Relaxed surfaces of BiInS2 (P21/m)

Miller indices refer to the conventional cell with roughly a = 12.6 Å, b = 4.0 Å, c = 4.2 Å, beta = 91.0°. A slab's termination, or an adsorbate's site, needn't be the most stable one. Unless it was free, the lattice is the bulk crystal's, which may come from another functional.

A (100) slab (2 Bi, 2 In and 4 S atoms), relaxed in r2SCAN:
8
Lattice="4.0721 0 0 0 4.1091 0 0 0 24.1714" pbc="T T F"
In 1.018 3.068 7.141
S 3.054 1.014 7.84
Bi 3.054 1.028 10.337
S 1.018 3.064 10.517
S 3.054 1.025 13.654
Bi 1.018 3.061 13.835
S 1.018 3.075 16.331
In 3.054 1.021 17.03
